Relaxed structures: I4/mmm Ba4Sb2O(101) on C2/c Al2Ge2O7(11-1)

1 cell of Ba4Sb2O(101) on 1 of Al2Ge2O7(11-1), with [010] along [1-10]; the film is strained by +0.6% and −0.5% in the plane and +0.1% along its normal. The learned potential PET-MAD placed the film on the substrate, for up to three pairs of terminations. DFT then relaxed up to 6 Å on each side of the interface, with the rest of the substrate held and the rest of the film rigid, and the same atoms of each slab alone.

The interface (16 Al, 20 Ba, 16 Ge, 61 O and 10 Sb atoms), relaxed in r2SCAN+rVV10:
123
Lattice="5.2479 0 0 -2.5195 9.4979 0 0 0 60.48" pbc="T T F"
O 1.19 3.184 7.793
O -0.389 8.17 7.791
O 4.293 0.907 7.904
O 3.156 5.635 7.985
Al 1.789 4.681 8.528
Al 2.913 0.036 8.618
Ge 0.232 1.966 8.612
Ge -0.923 6.751 8.648
O 0.491 5.766 9.251
O 1.514 1.031 9.599
O -0.766 2.93 9.637
O 0.998 8.814 10.042
O -1.551 7.374 10.171
O 2.066 4.198 10.273
Ge 2.282 8.072 10.837
Ge 3.557 3.519 10.949
Al 0.834 5.262 11.129
Al 1.593 0.973 11.557
O -0.748 4.754 11.636
O 1.528 6.794 11.78
O 3.089 2.079 11.865
O -2.413 9.399 11.87
O 0.485 2.108 12.59
O 0.144 9.383 12.61
Al 4.207 0.96 12.846
O 1.669 4.67 12.812
O -1.378 6.946 13.15
Al 2.294 6.269 13.419
Ge 0.917 3.382 13.77
Ge -0.33 8.135 13.782
O -0.617 3.981 14.348
O 1.143 7.334 14.346
O 4.276 0.72 14.564
O 1.949 2.745 14.97
O 2.563 5.629 15.188
O -0.925 8.982 15.186
Ge 0.06 0.083 15.764
Ge -1.212 4.828 15.752
Al 1.412 6.694 16.115
O -0.164 6.018 16.384
Al 2.018 2.505 16.688
O 2.037 8.293 16.722
O 0.492 1.388 16.876
O 3.554 3.612 16.949
O 3.109 1.361 17.592
O 0.923 3.585 17.665
O 2.107 6.178 17.819
Al -0.603 2.468 17.853
O -0.94 8.454 18.157
Al 2.732 7.778 18.426
Ge 2.627 0.145 18.789
Ge 1.355 4.891 18.778
O -0.179 5.489 19.355
O 1.58 8.843 19.354
O -0.534 2.228 19.571
O 2.387 4.253 19.978
O 2.032 0.993 20.193
O 3.001 7.137 20.195
Ge 0.498 1.591 20.771
Ge -0.775 6.336 20.76
Al 1.85 8.202 21.123
O 0.273 7.526 21.392
O 4.957 0.313 21.705
Al 2.45 4.055 21.709
O 0.914 2.914 21.886
O -1.237 5.12 21.968
O 3.509 2.925 22.679
O 1.355 5.113 22.719
O 2.511 7.689 22.849
Al -0.157 3.961 22.934
O 1.945 0.485 22.995
Al -2.099 9.283 23.419
Ge 2.96 1.626 23.732
Ge 1.555 6.514 23.766
O -0.009 7.243 24.057
O 4.413 0.783 24.266
O 0.035 3.752 24.661
O 2.4 2.191 25.263
O 2.172 6.158 25.301
O -1.761 8.845 25.279
Ge -0.393 7.789 25.671
Ge 0.986 3.028 25.925
Al 4.665 0.349 26.005
O 0.851 8.734 26.499
O -0.859 6.428 26.652
O 0.036 1.798 26.765
Al 2.71 5.696 26.886
O 1.804 4.106 27.057
O 2.561 6.16 28.574
Ba 0.118 6.961 28.911
Ba 2.482 3.491 29.641
Sb 2.548 0.268 30.897
Ba 2.664 7.415 31.315
Sb -0.025 4.871 31.838
Ba -0.072 1.521 33.009
Ba 0.023 7.926 33.831
O 2.646 7.921 33.831
Ba 2.625 4.9 34.687
Sb 2.555 1.563 35.661
Ba 2.655 8.655 36.355
Sb 0.023 6.245 37.049
Ba -0.045 2.908 38.023
Ba 0.039 9.382 38.881
O 2.662 9.376 38.881
Ba 2.641 6.355 39.736
Sb 2.571 3.018 40.711
Ba -0.057 0.612 41.404
Sb 0.039 7.701 42.099
Ba -0.029 4.363 43.073
O -0.05 1.334 43.931
Ba 2.574 1.339 43.931
Ba 2.657 7.811 44.786
Sb 2.587 4.474 45.761
Ba -0.041 2.067 46.454
Sb 0.055 9.156 47.148
Ba -0.018 5.678 48.206
Ba 2.586 2.819 48.959
O -0.033 3.098 49.072
Ba 2.672 9.12 49.674
Sb 2.617 5.852 50.982
Ba -0.044 3.208 51.679
Sb 2.586 0.932 51.789
Ba 0.006 7.346 52.703

The strained slab of I4/mmm Ba4Sb2O(101) alone (20 Ba, 5 O and 10 Sb atoms), relaxed in r2SCAN+rVV10:
35
Lattice="5.2479 0 0 -2.5195 9.4979 0 0 0 38.4" pbc="T T F"
Ba 0.087 6.547 7.249
O 2.557 5.864 7.489
Ba 2.641 3.581 8.479
Sb 2.593 0.076 9.14
Ba 2.698 7.347 9.682
Sb 0.025 4.778 10.448
Ba -0.021 1.343 11.441
Ba 0.061 7.893 12.282
O 2.684 7.887 12.282
Ba 2.663 4.866 13.137
Sb 2.593 1.529 14.112
Ba 2.693 8.621 14.805
Sb 0.061 6.212 15.499
Ba -0.007 2.874 16.474
Ba 0.077 9.348 17.331
O 2.701 9.342 17.331
Ba 2.679 6.321 18.187
Sb 2.609 2.985 19.161
Ba -0.019 0.578 19.855
Sb 0.077 7.667 20.549
Ba 0.009 4.329 21.523
O -0.012 1.3 22.381
Ba 2.612 1.305 22.381
Ba 2.695 7.777 23.236
Sb 2.625 4.44 24.211
Ba -0.003 2.033 24.904
Sb 0.093 9.122 25.599
Ba 0.02 5.645 26.657
Ba 2.624 2.785 27.409
O 0.005 3.064 27.522
Ba 2.71 9.086 28.125
Sb 2.655 5.818 29.433
Ba -0.006 3.174 30.129
Sb 2.624 0.899 30.239
Ba 0.044 7.312 31.154

The interface (16 Al, 20 Ba, 16 Ge, 61 O and 10 Sb atoms), relaxed in r2SCAN+rVV10:
123
Lattice="5.2479 0 0 -2.5195 9.4979 0 0 0 60.48" pbc="T T F"
O 1.19 3.184 7.908
O -0.389 8.17 7.906
O 4.293 0.907 8.019
O 3.156 5.635 8.1
Al 1.789 4.681 8.643
Al 2.913 0.036 8.733
Ge 0.232 1.966 8.727
Ge -0.923 6.751 8.763
O 0.491 5.766 9.366
O 1.514 1.031 9.714
O -0.766 2.93 9.752
O 0.998 8.814 10.157
O -1.551 7.374 10.286
O 2.066 4.198 10.388
Ge 2.282 8.072 10.952
Ge 3.557 3.519 11.064
Al 0.834 5.262 11.244
Al 1.593 0.973 11.672
O -0.748 4.754 11.751
O 1.528 6.794 11.895
O 3.089 2.079 11.979
O -2.413 9.399 11.985
O 0.485 2.108 12.705
O 0.144 9.383 12.725
O 1.669 4.67 12.927
Al 4.207 0.96 12.96
O -1.378 6.946 13.265
Al 2.294 6.269 13.534
Ge 0.917 3.382 13.885
Ge -0.33 8.135 13.897
O -0.617 3.981 14.463
O 1.143 7.334 14.461
O 4.276 0.72 14.679
O 1.949 2.745 15.085
O 2.563 5.629 15.303
O -0.925 8.982 15.301
Ge 0.06 0.083 15.879
Ge -1.212 4.828 15.867
Al 1.412 6.694 16.23
O -0.164 6.018 16.499
Al 2.018 2.505 16.803
O 2.037 8.293 16.837
O 0.492 1.388 16.991
O 3.554 3.612 17.064
O 3.109 1.361 17.707
O 0.923 3.585 17.78
O 2.107 6.178 17.934
Al -0.603 2.468 17.968
O -0.94 8.454 18.272
Al 2.732 7.778 18.541
Ge 2.627 0.145 18.904
Ge 1.355 4.891 18.892
O -0.179 5.489 19.47
O 1.58 8.843 19.468
O -0.534 2.228 19.686
O 2.387 4.253 20.092
O 2.032 0.993 20.308
O 3.001 7.137 20.31
Ge 0.498 1.591 20.886
Ge -0.775 6.336 20.875
Al 1.85 8.202 21.238
O 0.273 7.526 21.507
O 4.98 0.302 21.823
Al 2.452 4.045 21.822
O 0.92 2.908 22.007
O -1.241 5.125 22.078
O 3.528 2.891 22.736
O 1.391 5.097 22.882
Al -0.163 3.985 23.004
O 2.554 7.668 22.965
O 2.033 0.4 23.051
Al -2.025 9.251 23.507
Ge 3.015 1.573 23.784
Ge 1.732 6.455 23.976
O 4.49 0.783 24.359
O 0.2 7.172 24.416
O -0.117 3.808 24.735
O 2.308 2.124 25.27
O 2.627 6.074 25.37
O -1.658 8.842 25.369
Ge 0.932 3.083 25.887
Ge -0.308 7.827 25.959
Al 4.799 0.324 26.08
O 0.892 8.931 26.703
O 0.043 1.839 26.814
O 1.826 4.086 26.975
Al 2.926 5.559 27.049
O -0.824 6.692 27.152
Ba 2.817 2.005 28.463
Ba 0.291 7.598 29.628
Sb 2.949 5.206 29.677
Sb 0.22 0.605 30.449
Ba 0.276 3.86 31.701
Ba 2.929 7.169 32.434
O 0.309 7.386 32.363
Ba 2.846 0.446 33.129
Sb 2.916 3.953 34.215
Ba 0.296 6.359 34.909
Sb -2.319 8.769 35.603
Ba 0.269 2.608 36.577
O 0.289 5.638 37.435
Ba 2.913 5.632 37.435
Ba 0.311 8.659 38.29
Sb 2.9 2.498 39.265
Ba 0.28 4.904 39.958
Sb 2.913 7.313 40.653
Ba 0.253 1.153 41.627
O 0.273 4.182 42.485
Ba 2.897 4.177 42.484
Ba 0.295 7.203 43.34
Sb 2.884 1.042 44.314
Ba 0.264 3.449 45.008
Sb 2.897 5.858 45.702
Ba -2.283 9.195 46.676
O 0.257 2.727 47.534
Ba 2.881 2.722 47.534
Ba 0.279 5.686 48.378
Sb 0.341 9.105 49.383
Ba 0.253 2.184 50.12
Sb 2.881 4.41 50.667
Ba 2.962 7.948 51.389
O 0.238 0.732 52.317
Ba 2.869 1.436 52.559

The strained slab of I4/mmm Ba4Sb2O(101) alone (20 Ba, 5 O and 10 Sb atoms), relaxed in r2SCAN+rVV10:
35
Lattice="5.2479 0 0 -2.5195 9.4979 0 0 0 38.4" pbc="T T F"
Ba 2.869 2.121 7.24
Sb 2.939 5.212 8.145
Ba 0.319 7.517 8.29
Sb 0.237 0.641 8.959
Ba 0.294 3.927 10.264
O 0.322 7.385 10.898
Ba 2.944 7.114 10.985
Ba 2.86 0.46 11.744
Sb 2.932 3.954 12.812
Ba 0.313 6.361 13.505
Sb -2.303 8.77 14.2
Ba 0.285 2.609 15.174
O 0.305 5.639 16.032
Ba 2.929 5.633 16.032
Ba 0.327 8.66 16.887
Sb 2.916 2.499 17.862
Ba 0.297 4.905 18.555
Sb 2.929 7.314 19.25
Ba 0.269 1.154 20.224
O 0.289 4.184 21.081
Ba 2.913 4.178 21.081
Ba 0.311 7.205 21.937
Sb 2.9 1.044 22.911
Ba 0.28 3.45 23.605
Sb 2.913 5.859 24.299
Ba -2.267 9.197 25.273
O 0.273 2.728 26.131
Ba 2.897 2.723 26.131
Ba 0.295 5.688 26.975
Sb 0.357 9.106 27.98
Ba 0.269 2.185 28.717
Sb 2.897 4.412 29.264
Ba 2.978 7.95 29.986
O 0.254 0.733 30.914
Ba 2.885 1.437 31.156
